Relaxed point defects in PdSi (Pnma)

Each is one defect in a periodic cell, named by the atoms that it adds and removes. Nearby atoms may have rearranged, and its site needn't be the most stable one. Unless it was free, the lattice is the bulk crystal's, which may come from another functional.

One interstitial H atom (HPd16Si16), relaxed in PBEsol with the lattice free:
33
Lattice="5.5743 0 6.0646 5.5976 0 -6.0859 -16.7579 6.9161 0.032" pbc="T T T"
Si -9.197 6.048 -5.651
Pd -5.543 4.32 -4.923
Pd 2.838 0.848 -4.212
Si -0.99 2.563 -3.487
Si 0.994 0.866 -2.61
Si 6.583 0.859 -2.602
Si -4.592 4.315 -2.599
Pd -2.825 2.601 -1.902
Pd 2.761 2.58 -1.912
Pd -8.382 6.048 -1.87
Pd -0.024 2.591 -1.171
Pd -11.192 6.048 -1.139
Pd -5.582 6.048 -1.148
Si 3.797 0.882 -0.478
Si -7.416 4.289 -0.457
Si -1.789 4.299 -0.468
Si -3.769 2.582 0.446
Si 1.817 2.599 0.435
Si -9.356 6.048 0.454
H -5.551 6.048 0.684
Pd 5.617 0.861 1.131
Pd 0.013 0.935 1.157
Pd -5.573 4.246 1.168
Pd 2.813 0.861 1.869
Pd -8.346 4.333 1.885
Pd -2.773 4.32 1.88
Si -1.001 2.618 2.588
Si -12.153 6.048 2.597
Si -6.584 6.048 2.629
Si -4.601 4.322 3.495
Pd -8.42 6.048 4.192
Pd -0.036 2.59 4.905
Si 3.744 0.892 5.597
